Relaxed surfaces of V2GaN (P63/mmc)

Miller indices refer to the conventional cell with roughly a = 2.9 Å, c = 12.5 Å. A slab's termination, or an adsorbate's site, needn't be the most stable one. Unless it was free, the lattice is the bulk crystal's, which may come from another functional.

A (10-10) slab (10 Ga, 10 N and 20 V atoms), relaxed in PBEsol:
40
Lattice="2.8882 0 0 0 12.5986 0 0 0 27.9" pbc="T T F"
Ga 1.444 3.15 7.407
V 0 1.132 8.351
V 0 5.168 8.351
N 1.444 6.343 8.85
N 1.444 12.555 8.85
V 0 7.295 9.788
V 0 11.603 9.788
Ga 0 3.15 9.899
Ga 1.444 9.449 10.39
V 1.444 1.035 10.645
V 1.444 5.264 10.645
N 0 6.35 11.459
N 0 12.548 11.459
Ga 1.444 3.15 12.303
V 1.444 7.405 12.328
V 1.444 11.493 12.328
V 0 1.058 13.103
V 0 5.242 13.103
Ga 0 9.449 13.094
N 1.444 0 13.95
N 1.444 6.299 13.95
Ga 0 3.15 14.806
V 0 7.357 14.797
V 0 11.541 14.797
V 1.444 1.105 15.572
V 1.444 5.194 15.572
Ga 1.444 9.449 15.597
N 0 0.051 16.441
N 0 6.248 16.441
V 1.444 7.335 17.255
V 1.444 11.563 17.255
Ga 1.444 3.15 17.509
Ga 0 9.449 18.001
V 0 0.995 18.112
V 0 5.304 18.112
N 1.444 0.044 19.05
N 1.444 6.256 19.05
V 0 7.431 19.549
V 0 11.467 19.549
Ga 1.444 9.449 20.493

A (10-14) slab (12 Ga, 12 N and 24 V atoms), relaxed in PBEsol:
48
Lattice="2.8882 0 0 0 16.088 0 0 0 25.6595" pbc="T T F"
Ga 0 6.262 7.218
V 0 3.45 7.56
N 0 1.655 7.847
N 0 9.824 7.805
V 1.444 8.511 7.987
V 1.444 11.062 8.13
Ga 0 13.318 8.457
V 0 16.059 8.627
V 1.444 2.142 9.179
Ga 1.444 4.821 9.226
N 1.444 0.237 9.864
V 0 6.907 9.92
N 1.444 8.268 9.891
V 0 9.633 9.906
V 1.444 14.453 10.519
Ga 1.444 11.836 10.553
V 0 0.58 11.195
Ga 0 3.257 11.169
V 1.444 5.39 11.85
N 0 14.783 11.838
N 0 6.749 11.861
V 1.444 8.116 11.865
Ga 0 10.262 12.502
V 0 12.931 12.508
Ga 1.444 1.692 13.158
V 1.444 15.112 13.152
V 0 3.838 13.795
N 1.444 5.206 13.798
V 0 6.565 13.81
N 1.444 13.259 13.822
Ga 1.444 8.697 14.49
V 1.444 11.375 14.464
Ga 0 0.118 15.107
V 0 13.59 15.14
V 1.444 5.048 15.74
V 1.444 2.321 15.754
N 0 3.687 15.769
N 0 11.717 15.795
Ga 0 7.133 16.434
V 0 9.813 16.48
V 1.444 11.984 17.033
Ga 1.444 14.725 17.203
V 0 0.893 17.529
V 0 3.444 17.673
N 1.444 10.299 17.812
N 1.444 2.131 17.854
V 1.444 8.505 18.1
Ga 1.444 5.693 18.441

A (0001) slab (2 Ga, 2 N and 4 V atoms), relaxed in PBEsol with the first 3 atoms held:
8
Lattice="2.8882 0 0 -1.4441 2.5012 0 0 0 25.0703" pbc="T T F"
N 0 0 10.43
V 0 1.667 11.491
Ga 1.444 0.834 13.579
Ga 0 1.667 7.225
V 1.444 0.834 9.365
V 0 1.667 15.667
N 0 0 16.744
V 1.444 0.834 17.759

A (10-12) slab (10 Ga, 10 N and 20 V atoms), relaxed in PBEsol:
40
Lattice="2.8882 0 0 0 13.5555 0 0 0 26.1919" pbc="T T F"
V 0 4.062 7.515
Ga 0 1.537 7.91
N 1.444 4.939 8.333
V 1.444 12.897 8.295
N 0 11.624 8.357
Ga 0 8.152 8.76
V 1.444 10.411 8.895
V 0 5.554 9.534
V 1.444 3.298 9.613
Ga 1.444 0.796 10.373
V 0 12.053 10.418
N 0 4.012 10.766
N 1.444 10.749 10.791
Ga 1.444 7.231 11.066
V 0 9.453 11.203
V 0 2.4 11.933
V 1.444 4.691 11.948
V 1.444 11.181 12.725
Ga 0 13.41 12.708
N 1.444 3.086 13.096
N 0 9.863 13.096
Ga 0 6.317 13.484
V 1.444 8.546 13.467
V 1.444 1.48 14.244
V 0 3.771 14.259
V 0 10.273 14.989
Ga 1.444 12.495 15.126
N 0 2.159 15.426
N 1.444 8.978 15.401
Ga 1.444 5.375 15.819
V 0 7.674 15.774
V 1.444 2.873 16.579
V 0 0.617 16.657
V 1.444 9.316 17.297
Ga 0 11.574 17.432
N 0 8.102 17.834
N 1.444 1.232 17.859
V 1.444 6.83 17.897
Ga 0 4.634 18.282
V 0 2.109 18.677

A (10-13) slab (20 Ga, 20 N and 40 V atoms), relaxed in PBEsol:
80
Lattice="5.7764 0 0 1.4441 14.664 0 0 0 25.3048" pbc="T T F"
N 5.776 5.379 7.465
Ga 1.458 8.511 8.109
Ga 4.32 8.507 8.107
V 5.775 3.685 8.229
N 1.445 12.047 8.239
N 4.333 12.055 8.238
V 2.887 3.563 8.314
Ga 5.776 0.937 8.378
V 2.885 13.323 8.393
V 5.782 13.319 8.395
Ga 2.891 0.884 8.464
V 1.435 5.845 8.522
V 4.339 5.844 8.521
V 2.891 10.774 8.588
V 5.776 10.768 8.582
N 1.44 4.103 9.422
N 4.335 4.1 9.423
V 1.444 2.326 10.3
V 4.334 2.326 10.303
Ga 2.889 7.268 10.261
Ga 5.776 7.262 10.251
V 1.444 12.136 10.342
V 4.333 12.137 10.341
N 2.889 10.787 10.51
N 5.776 10.786 10.505
V 2.888 4.621 10.68
V 5.776 4.614 10.683
V 1.445 9.44 10.711
V 4.332 9.44 10.71
Ga 2.879 14.4 10.698
Ga 5.786 14.4 10.698
N 2.89 2.844 11.559
N 5.776 2.838 11.566
V 2.886 1.088 12.473
V 5.778 1.093 12.478
Ga 1.443 5.994 12.461
Ga 4.333 5.991 12.467
V 2.888 10.9 12.486
V 5.776 10.901 12.483
N 1.444 9.544 12.652
N 4.332 9.544 12.652
V 1.443 3.332 12.827
V 4.334 3.337 12.832
V 2.888 8.187 12.822
V 5.777 8.189 12.819
Ga 1.445 13.095 12.843
Ga 4.331 13.098 12.838
N 1.444 1.586 13.739
N 4.331 1.581 13.746
Ga 2.879 4.688 14.607
Ga 5.786 4.689 14.607
V 1.443 9.648 14.594
V 4.333 9.649 14.594
V 2.889 14.475 14.622
V 5.776 14.468 14.625
N 2.889 8.302 14.8
N 5.776 8.301 14.795
V 2.886 2.099 15.001
V 5.777 2.099 15.004
V 1.444 6.952 14.963
V 4.331 6.951 14.964
Ga 5.776 11.821 15.044
Ga 2.889 11.826 15.054
N 2.885 0.324 15.882
N 5.781 0.322 15.883
V 2.889 8.321 16.723
V 5.774 8.314 16.717
Ga 4.33 3.54 16.84
V 1.453 13.244 16.783
V 4.326 13.245 16.784
Ga 1.444 3.488 16.926
V 2.883 5.769 16.91
V 5.78 5.766 16.911
V 4.334 0.861 16.991
V 1.445 0.74 17.075
N 1.443 7.042 17.065
N 4.331 7.034 17.067
Ga 1.43 10.578 17.196
Ga 4.344 10.582 17.198
N 2.889 13.71 17.839

A (10-13) slab (10 Ga, 10 N and 20 V atoms), relaxed in PBEsol with the first 16 atoms held:
40
Lattice="2.8882 0 0 1.4441 14.664 0 0 0 24.4152" pbc="T T F"
V 1.444 2.367 10.319
Ga 2.888 7.265 10.324
V 1.444 12.163 10.33
N 2.888 10.824 10.503
V 2.888 4.617 10.688
V 1.444 9.486 10.677
Ga 2.888 14.384 10.683
N 2.888 2.852 11.578
V 2.888 1.087 12.467
Ga 1.444 5.985 12.473
V 2.888 10.883 12.479
N 1.444 9.544 12.652
V 1.444 3.337 12.837
V 2.888 8.206 12.826
Ga 1.444 13.104 12.831
N 1.444 1.572 13.727
N 2.888 5.332 7.411
Ga 1.444 8.558 8.115
N 1.444 12.084 8.224
V 2.888 3.667 8.283
Ga 2.888 0.945 8.42
V 1.444 5.864 8.409
V 2.888 13.352 8.377
V 2.888 10.802 8.571
N 1.444 4.133 9.432
Ga 2.888 4.688 14.606
V 1.444 9.651 14.606
V 2.888 14.46 14.597
N 2.888 8.299 14.805
V 2.888 2.082 15
V 1.444 6.948 14.964
Ga 2.888 11.82 15.04
N 2.888 0.321 15.842
V 2.888 8.297 16.729
V 1.444 13.266 16.741
Ga 1.444 3.47 16.843
V 2.888 5.74 16.916
V 1.444 0.624 17.068
N 1.444 7.016 17.068
Ga 1.444 10.607 17.201

A (20-21) slab (18 Ga, 18 N and 36 V atoms), relaxed in PBEsol with the first 30 atoms held:
72
Lattice="2.8882 0 0 1.4441 25.3211 0 0 0 27.421" pbc="T T F"
Ga 1.444 21.528 11.429
V 1.444 6.748 11.638
V 2.888 0.397 11.845
N 2.888 18.311 11.948
V 1.444 10.904 12.051
V 2.888 4.554 12.258
Ga 1.444 15.095 12.467
N 2.888 24.58 12.57
Ga 2.888 8.744 12.674
V 1.444 19.285 12.883
V 2.888 12.934 13.09
N 1.444 5.527 13.193
V 1.444 23.441 13.295
V 2.888 17.091 13.503
Ga 2.888 2.311 13.711
N 1.444 11.796 13.815
Ga 2.888 21.281 13.918
V 2.888 6.501 14.127
V 1.444 0.15 14.334
N 1.444 18.064 14.437
V 2.888 10.657 14.54
V 1.444 4.306 14.747
Ga 2.888 14.848 14.956
N 1.444 24.333 15.059
Ga 1.444 8.497 15.163
V 2.888 19.038 15.372
V 1.444 12.687 15.579
N 2.888 5.28 15.682
V 2.888 23.194 15.784
V 1.444 16.844 15.992
V 2.888 4.999 7.563
Ga 1.444 15.601 7.591
N 1.444 6.081 8.106
V 2.888 13.487 8.325
Ga 2.888 2.638 8.618
N 1.444 12.27 8.714
V 2.888 17.521 8.734
V 2.888 6.934 9.167
N 1.444 18.638 9.367
V 1.444 0.624 9.571
V 2.888 11.231 9.558
V 1.444 4.779 9.752
Ga 1.444 9.022 9.981
N 1.444 24.74 9.976
Ga 2.888 15.342 10.054
V 2.888 19.478 10.413
V 1.444 13.176 10.605
N 2.888 5.767 10.695
V 2.888 23.73 10.844
V 1.444 17.347 11.022
Ga 1.444 2.59 11.19
N 2.888 12.03 11.315
N 2.888 11.568 16.311
Ga 1.444 21.034 16.332
Ga 1.444 2.042 16.413
V 1.444 6.253 16.609
V 1.444 25.134 16.818
V 1.444 10.423 17.016
N 2.888 17.75 16.995
V 2.888 4.142 17.245
Ga 1.444 14.604 17.519
Ga 2.888 8.267 17.573
V 1.444 18.844 17.643
N 2.888 24.104 17.673
V 2.888 12.396 18.056
V 1.444 22.886 18.067
N 1.444 4.989 18.281
Ga 2.888 20.767 18.793
V 2.888 6.106 18.902
N 1.444 11.36 18.895
V 2.888 10.137 19.29
Ga 1.444 8.032 20.038

A (10-15) slab (12 Ga, 12 N and 24 V atoms), relaxed in PBEsol with the first 18 atoms held:
48
Lattice="2.8882 0 0 1.4441 17.7519 0 0 0 24.915" pbc="T T F"
V 1.444 13.246 10.534
V 1.444 4.077 10.83
N 2.888 5.417 10.986
V 1.444 6.758 11.142
V 2.888 15.34 11.438
Ga 1.444 0.245 11.726
N 2.888 13.412 11.874
Ga 2.888 8.827 12.022
V 2.888 11.484 12.31
V 2.888 2.314 12.605
N 1.444 3.655 12.761
V 2.888 4.996 12.917
V 1.444 13.578 13.213
Ga 1.444 16.235 13.501
N 1.444 11.65 13.649
Ga 1.444 7.065 13.797
V 1.444 9.722 14.085
V 1.444 0.552 14.381
N 2.888 9.019 7.296
V 1.444 7.717 7.434
V 1.444 10.2 7.763
V 1.444 0.869 8.122
Ga 1.444 3.718 8.07
N 2.888 16.812 8.238
Ga 2.888 12.385 8.335
V 2.888 15.046 8.821
V 2.888 5.783 9.045
N 1.444 7.127 9.231
V 2.888 8.502 9.374
V 1.444 17.133 9.613
Ga 2.888 2.047 9.934
N 1.444 15.174 10.08
Ga 1.444 10.634 10.259
N 2.888 1.916 14.545
V 1.444 3.275 14.676
V 2.888 11.84 14.963
N 2.888 9.911 15.444
Ga 2.888 14.478 15.488
Ga 2.888 5.279 15.57
V 2.888 7.932 15.909
V 1.444 16.701 15.992
N 1.444 0.146 16.445
V 2.888 1.476 16.414
V 1.444 10.03 16.708
Ga 1.444 12.608 17.111
N 1.444 8.265 17.285
Ga 1.444 3.625 17.428
V 1.444 6.449 17.375
